Relaxed structures: Cd(0001) on ZrN(001) (rock salt structure)

The metal film is strained to fit the substrate, and the learned potential PET-MAD placed it. DFT then relaxed the substrate's upper half and the film's two nearest planes, with the rest of the film rigid.

The strained film alone (60 Cd atoms), relaxed in r2SCAN+rVV10:
60
Lattice="3.2365 9.7096 0 -9.7096 3.2365 0 0 0 30.1396" pbc="T T F"
Cd -4.152 2.094 15.701
Cd -5.457 4.69 15.721
Cd -8.26 4.897 15.739
Cd -1.353 1.878 15.794
Cd 1.669 6.622 15.799
Cd -1.135 6.836 15.824
Cd 0.374 9.202 15.842
Cd -2.434 9.422 15.817
Cd -3.727 12.011 15.777
Cd 0.16 4.25 15.944
Cd -6.744 7.272 15.927
Cd -5.235 9.646 15.906
Cd -6.531 12.226 15.917
Cd -2.654 4.46 16.01
Cd -3.936 7.048 15.969
Cd -5.463 3.051 18.55
Cd -0.94 10.179 18.65
Cd -8.266 3.265 18.652
Cd 1.656 4.995 18.738
Cd -1.15 5.211 18.732
Cd -5.248 8.021 18.74
Cd 1.866 9.958 18.683
Cd -6.757 5.635 18.827
Cd 0.357 7.586 18.84
Cd -2.442 7.805 18.802
Cd 0.147 2.615 18.857
Cd -2.664 2.828 18.888
Cd -3.96 5.423 18.885
Cd -3.734 10.399 18.912
Cd -6.547 10.607 18.862
Cd -1.268 1.932 21.697
Cd -4.073 2.147 21.697
Cd -6.878 2.363 21.697
Cd 0.243 4.305 21.697
Cd -2.562 4.521 21.697
Cd -5.367 4.737 21.697
Cd -8.172 4.952 21.697
Cd 1.753 6.679 21.697
Cd -1.052 6.894 21.697
Cd -3.857 7.11 21.697
Cd -6.662 7.326 21.697
Cd 0.459 9.268 21.697
Cd -2.346 9.484 21.697
Cd -5.151 9.699 21.697
Cd -6.446 12.289 21.697
Cd 0.171 2.651 24.483
Cd -2.634 2.867 24.483
Cd -5.439 3.082 24.483
Cd -8.244 3.298 24.483
Cd -1.124 5.24 24.483
Cd -3.929 5.456 24.483
Cd -6.734 5.672 24.483
Cd 0.387 7.614 24.483
Cd -2.418 7.829 24.483
Cd -5.223 8.045 24.483
Cd -8.028 8.261 24.483
Cd 1.897 9.987 24.483
Cd -0.908 10.203 24.483
Cd -3.713 10.418 24.483
Cd -6.518 10.634 24.483

The substrate's slab alone (40 N and 40 Zr atoms), relaxed in r2SCAN+rVV10:
80
Lattice="3.2365 9.7096 0 -9.7096 3.2365 0 0 0 30.1396" pbc="T T F"
N 0 -0.001 5.5
N -6.473 3.236 5.5
N -3.236 3.236 5.5
N 0 3.236 5.5
N -6.473 6.473 5.5
N -3.236 6.473 5.5
N 0 6.473 5.5
N -6.473 9.709 5.5
N -3.236 9.709 5.5
N 0 9.709 5.5
Zr -4.855 1.618 5.649
Zr -1.618 1.618 5.649
Zr -8.091 4.854 5.649
Zr -4.855 4.854 5.649
Zr -1.618 4.854 5.649
Zr 1.618 4.855 5.649
Zr -4.855 8.091 5.649
Zr -1.618 8.091 5.649
Zr 1.618 8.091 5.649
Zr -4.855 11.328 5.649
Zr 0 0 7.828
N -4.855 1.618 7.828
N -1.618 1.618 7.828
Zr -6.473 3.236 7.828
Zr -3.236 3.236 7.828
Zr 0 3.236 7.828
N -8.091 4.855 7.828
N -4.855 4.855 7.828
N -1.618 4.855 7.828
N 1.618 4.855 7.828
Zr -6.473 6.473 7.828
Zr -3.236 6.473 7.828
Zr 0 6.473 7.828
N -4.855 8.091 7.828
N -1.618 8.091 7.828
N 1.618 8.091 7.828
Zr -6.473 9.71 7.828
Zr -3.236 9.71 7.828
Zr 0 9.71 7.828
N -4.855 11.328 7.828
N -0.001 -0.001 10.146
Zr -4.856 1.618 10.105
Zr -1.619 1.617 10.105
N -6.474 3.236 10.146
N -3.237 3.236 10.146
N -0.001 3.236 10.146
Zr -8.092 4.854 10.105
Zr -4.855 4.854 10.105
Zr -1.619 4.854 10.105
Zr 1.618 4.854 10.105
N -6.474 6.472 10.146
N -3.237 6.472 10.146
N -0.001 6.472 10.146
Zr -4.855 8.091 10.105
Zr -1.619 8.091 10.105
Zr 1.618 8.091 10.105
N -6.474 9.709 10.146
N -3.237 9.709 10.146
N -0.001 9.709 10.146
Zr -4.856 11.327 10.105
Zr -6.474 3.235 12.303
Zr -3.237 3.235 12.303
Zr -0.001 3.235 12.303
Zr -6.474 6.472 12.303
Zr -3.237 6.472 12.303
Zr -0.001 6.472 12.303
Zr -6.474 9.708 12.303
Zr -3.237 9.708 12.303
Zr -0.001 9.708 12.303
Zr 3.236 9.708 12.303
N -1.619 1.617 12.45
N -8.092 4.853 12.45
N -4.856 4.853 12.45
N -1.619 4.853 12.45
N 1.617 4.853 12.45
N -4.856 8.09 12.45
N -1.619 8.09 12.45
N 1.617 8.09 12.45
N -4.856 11.326 12.45
N -1.619 11.326 12.45

The strained film alone (60 Cd atoms), relaxed in r2SCAN+rVV10:
60
Lattice="3.2365 9.7096 0 -9.7096 3.2365 0 0 0 30.1396" pbc="T T F"
Cd -1.607 1.771 14.394
Cd -4.412 1.987 14.394
Cd -0.097 4.144 14.394
Cd -2.902 4.36 14.394
Cd -5.707 4.576 14.394
Cd -8.512 4.792 14.394
Cd 1.413 6.518 14.394
Cd -1.392 6.733 14.394
Cd -4.197 6.949 14.394
Cd -7.002 7.165 14.394
Cd 2.924 8.891 14.394
Cd 0.119 9.107 14.394
Cd -2.686 9.323 14.394
Cd -5.491 9.539 14.394
Cd -3.981 11.912 14.394
Cd -0.146 2.499 17.353
Cd -2.951 2.715 17.353
Cd -5.756 2.931 17.353
Cd -8.561 3.147 17.353
Cd 1.364 4.873 17.353
Cd -1.441 5.089 17.353
Cd -4.246 5.304 17.353
Cd -7.051 5.52 17.353
Cd 0.07 7.462 17.353
Cd -2.735 7.678 17.353
Cd -5.54 7.894 17.353
Cd 1.58 9.836 17.353
Cd -1.225 10.051 17.353
Cd -4.03 10.267 17.353
Cd -6.835 10.483 17.353
Cd -1.596 1.773 20.311
Cd -4.401 1.989 20.311
Cd -0.086 4.147 20.311
Cd -2.891 4.363 20.311
Cd -5.696 4.579 20.311
Cd -8.501 4.794 20.311
Cd 1.425 6.52 20.311
Cd -1.38 6.736 20.311
Cd -4.185 6.952 20.311
Cd -6.99 7.168 20.311
Cd 2.935 8.894 20.311
Cd 0.13 9.11 20.311
Cd -2.675 9.325 20.311
Cd -5.48 9.541 20.311
Cd -3.97 11.915 20.311
Cd -0.158 2.493 23.096
Cd -2.963 2.708 23.096
Cd -5.768 2.924 23.096
Cd -8.573 3.14 23.096
Cd 1.353 4.866 23.096
Cd -1.452 5.082 23.096
Cd -4.257 5.298 23.096
Cd -7.062 5.514 23.096
Cd 0.058 7.455 23.096
Cd -2.747 7.671 23.096
Cd -5.552 7.887 23.096
Cd 1.568 9.829 23.096
Cd -1.237 10.045 23.096
Cd -4.042 10.26 23.096
Cd -6.847 10.476 23.096
